Relaxed structures: Fm-3m LiI(110) on C2/m SrBi2O4(100)

1 cell of LiI(110) on 1 of SrBi2O4(100), with [1-10] along [010]; the film is strained by +2.7% and +1.1% in the plane and −0.8% along its normal. The learned potential PET-MAD placed the film on the substrate, for up to three pairs of terminations. DFT then relaxed up to 6 Å on each side of the interface, with the rest of the substrate held and the rest of the film rigid, and the same atoms of each slab alone.

The interface (8 Bi, 9 I, 9 Li, 16 O and 4 Sr atoms), relaxed in r2SCAN+rVV10:
46
Lattice="4.3374 0 0 0 6.0357 0 0 0 50.4" pbc="T T F"
Bi 2.169 3.102 7.44
O 0.003 3.734 7.738
O 2.171 5.21 7.784
Bi 4.337 5.894 7.865
O 2.171 2.382 9.334
O 0.001 5.843 9.879
Sr 0.001 3.428 10.498
Sr 2.17 0.557 11.02
O 2.169 4.189 11.648
O 0 1.597 12.188
Bi 2.169 4.112 13.663
O 2.169 0.244 13.815
O 0 4.797 13.809
Bi 0 0.891 14.102
Bi 0 3.786 16.991
O 2.169 4.433 17.277
O 0 5.916 17.283
Bi 2.169 0.565 17.43
O 0 3.08 18.905
O 2.169 0.495 19.439
Sr 2.168 4.104 20.034
Sr 0 1.264 20.623
O 0 4.907 21.187
O 2.168 2.279 21.806
Bi 4.337 4.794 23.221
O 4.337 0.91 23.295
Bi 2.168 1.598 23.743
O 2.168 5.419 23.887
Li 2.169 4.966 25.811
I 0.002 3.242 26.44
I 2.175 0.204 28.325
Li 2.183 3.119 28.591
Li 0.007 0.162 30.344
I 0.013 3.196 30.503
I 2.183 0.178 32.551
Li 2.183 3.196 32.551
Li 0.014 0.178 34.645
I 0.014 3.196 34.645
I 2.183 0.178 36.738
Li 2.183 3.196 36.738
Li 0.013 0.186 38.712
I 0.012 3.193 38.798
I 2.186 0.181 40.839
Li 2.194 3.207 41.13
Li 0.017 0.187 42.564
I 0.023 3.194 43.003

The strained slab of Fm-3m LiI(110) alone (9 I and 9 Li atoms), relaxed in r2SCAN+rVV10:
18
Lattice="4.3374 0 0 0 6.0357 0 0 0 30.24" pbc="T T F"
I 0.025 3.205 6.762
Li 0.018 0.111 7.2
Li 2.2 3.195 8.621
I 2.186 0.187 8.921
I 0.013 3.202 10.968
Li 0.021 0.183 11.06
I 2.185 0.184 13.025
Li 2.185 3.201 13.025
Li 0.017 0.184 15.119
I 0.017 3.201 15.119
I 2.185 0.184 17.213
Li 2.185 3.201 17.213
Li 0.016 0.191 19.186
I 0.014 3.199 19.272
I 2.188 0.187 21.313
Li 2.196 3.212 21.604
Li 0.019 0.193 23.038
I 0.025 3.199 23.478
